Relaxed crystal structures

Sb(N3)3 (P-1), relaxed in r2SCAN+rVV10:
{"group": "P-1", "cell": {"a": 6.537, "b": 6.844, "c": 6.913, "alpha": 83.45, "beta": 66.9, "gamma": 84.04}, "sites": [["Sb", "2i", 0.1714, 0.4483, 0.1871], ["N", "2i", 0.1193, 0.3907, 0.845], ["N", "2i", 0.1308, 0.653, 0.4241], ["N", "2i", 0.1946, 0.8179, 0.3615], ["N", "2i", 0.2008, 0.9125, 0.8059], ["N", "2i", 0.2561, 0.9719, 0.3059], ["N", "2i", 0.2688, 0.3383, 0.6848], ["N", "2i", 0.2844, 0.7918, 0.8824], ["N", "2i", 0.3779, 0.6618, 0.9593], ["N", "2i", 0.4098, 0.2886, 0.5365]]}

SbP9 (P21/m), relaxed in r2SCAN+rVV10:
{"group": "P2_1/m", "cell": {"a": 6.458, "b": 11.044, "c": 6.465, "beta": 93.29}, "sites": [["Sb", "2e", 0.09, 0.25, 0.0612], ["P", "2e", 0.0395, 0.25, 0.6547], ["P", "4f", 0.8058, 0.4109, 0.0998], ["P", "4f", 0.8153, 0.4015, 0.6231], ["P", "4f", 0.5856, 0.3535, 0.848], ["P", "4f", 0.6164, 0.3525, 0.3505]]}

Ga3SbS6 (R3), relaxed in r2SCAN+rVV10:
{"group": "R3", "cell": {"a": 9.687, "c": 9.019}, "sites": [["Sb", "3a", 0, 0, 0.185], ["Ga", "9b", 0.162, 0.4466, 0.2488], ["S", "9b", 0.1383, 0.4193, -0.0179], ["S", "9b", 0.865, 0.5886, -0.0143]]}

SbB3S6 (R3), relaxed in r2SCAN+rVV10:
{"group": "R3", "cell": {"a": 8.657, "c": 8.165}, "sites": [["Sb", "3a", 0, 0, 0.11], ["B", "9b", 0.1542, 0.4533, 0.1896], ["S", "9b", 0.1079, 0.3981, -0.0615], ["S", "9b", 0.8589, 0.563, -0.084]]}

SbB3Se6 (P-1), relaxed in r2SCAN+rVV10:
{"group": "P-1", "cell": {"a": 6.48, "b": 7.861, "c": 10.958, "alpha": 100.01, "beta": 97.71, "gamma": 94.92}, "sites": [["Sb", "2i", 0.0059, 0.2738, 0.1962], ["B", "2i", 0.2797, 0.0871, 0.7226], ["B", "2i", 0.3264, 0.6618, 0.2869], ["B", "2i", 0.4305, 0.7252, 0.024], ["Se", "2i", 0.0639, 0.9056, 0.6313], ["Se", "2i", 0.1661, 0.523, 0.3805], ["Se", "2i", 0.2064, 0.6565, 0.1135], ["Se", "2i", 0.2991, 0.1463, 0.9043], ["Se", "2i", 0.386, 0.6631, 0.8414], ["Se", "2i", 0.429, 0.2013, 0.611]]}

SbB4Br4 (P4/nnc), relaxed in r2SCAN+rVV10:
{"group": "P4/nnc", "origin": 1, "cell": {"a": 8.743, "c": 10.935}, "sites": [["Sb", "4e", 0, 0, 0.2385], ["B", "16k", 0.1427, 0.06, 0.0677], ["Br", "16k", 0.3415, 0.1401, 0.1195]]}

SbP3N6 (P-43m), relaxed in r2SCAN+rVV10:
{"group": "P-43m", "cell": {"a": 8.28}, "sites": [["Sb", "4e", 0.1626, 0.1626, 0.1626], ["P", "12h", 0.2578, 0.5, 0], ["N", "12i", 0.1412, 0.1412, 0.4162], ["N", "12i", 0.6486, 0.6486, 0.9247]]}

Sb2P3N7 (P-421m), relaxed in r2SCAN+rVV10:
{"group": "P-42_1m", "cell": {"a": 7.415, "c": 5.091}, "sites": [["Sb", "4e", 0.1711, 0.6711, 0.4901], ["P", "2a", 0, 0, 0], ["P", "4e", 0.353, 0.853, 0.0202], ["N", "2c", 0, 0.5, 0.8934], ["N", "4e", 0.3318, 0.8318, 0.7145], ["N", "8f", 0.0903, 0.162, 0.8173]]}

SbB3S6 (P-1), relaxed in r2SCAN+rVV10:
{"group": "P-1", "cell": {"a": 6.107, "b": 7.541, "c": 10.438, "alpha": 99.74, "beta": 98.05, "gamma": 95.74}, "sites": [["Sb", "2i", 0.01, 0.2675, 0.1952], ["B", "2i", 0.2859, 0.0846, 0.7195], ["B", "2i", 0.3262, 0.6592, 0.2887], ["B", "2i", 0.4282, 0.7252, 0.0297], ["S", "2i", 0.0803, 0.9009, 0.6312], ["S", "2i", 0.1713, 0.5174, 0.3772], ["S", "2i", 0.2102, 0.6535, 0.1179], ["S", "2i", 0.3063, 0.145, 0.8971], ["S", "2i", 0.3821, 0.6661, 0.8517], ["S", "2i", 0.4337, 0.2005, 0.6126]]}

SbP2N4 (R3m), relaxed in r2SCAN+rVV10:
{"group": "R3m", "cell": {"a": 11.766, "c": 14.605}, "sites": [["Sb", "3a", 0, 0, 0.1626], ["Sb", "9b", -0.1115, 0.1115, -0.0586], ["Sb", "3a", 0, 0, 0.4107], ["Sb", "3a", 0, 0, 0.5783], ["P", "18c", 0.0041, 0.2535, 0.2479], ["P", "18c", -0.3387, 0.0779, 0.0772], ["N", "9b", -0.0949, 0.0949, 0.2253], ["N", "9b", -0.1867, 0.1867, 0.043], ["N", "18c", 0.2843, 0.2788, -0.1445], ["N", "9b", -0.0961, 0.0961, 0.7377], ["N", "9b", -0.1924, 0.1924, 0.5421], ["N", "18c", 0.2975, 0.2858, 0.3513]]}

SbN (P213), relaxed in r2SCAN+D4:
{"group": "P2_13", "cell": {"a": 5.184}, "sites": [["Sb", "4a", -0.02, -0.02, -0.02], ["N", "4a", 0.3881, 0.3881, 0.3881]]}

Ge3SbN3S3 (P63), relaxed in r2SCAN+rVV10:
{"group": "P6_3", "cell": {"a": 9.296, "c": 5.017}, "sites": [["Sb", "2b", "1/3", "2/3", 0.631], ["Ge", "6c", 0.2176, 0.063, -0.0223], ["N", "6c", 0.2069, 0.0604, 0.3455], ["S", "6c", 0.4618, 0.1222, 0.8226]]}
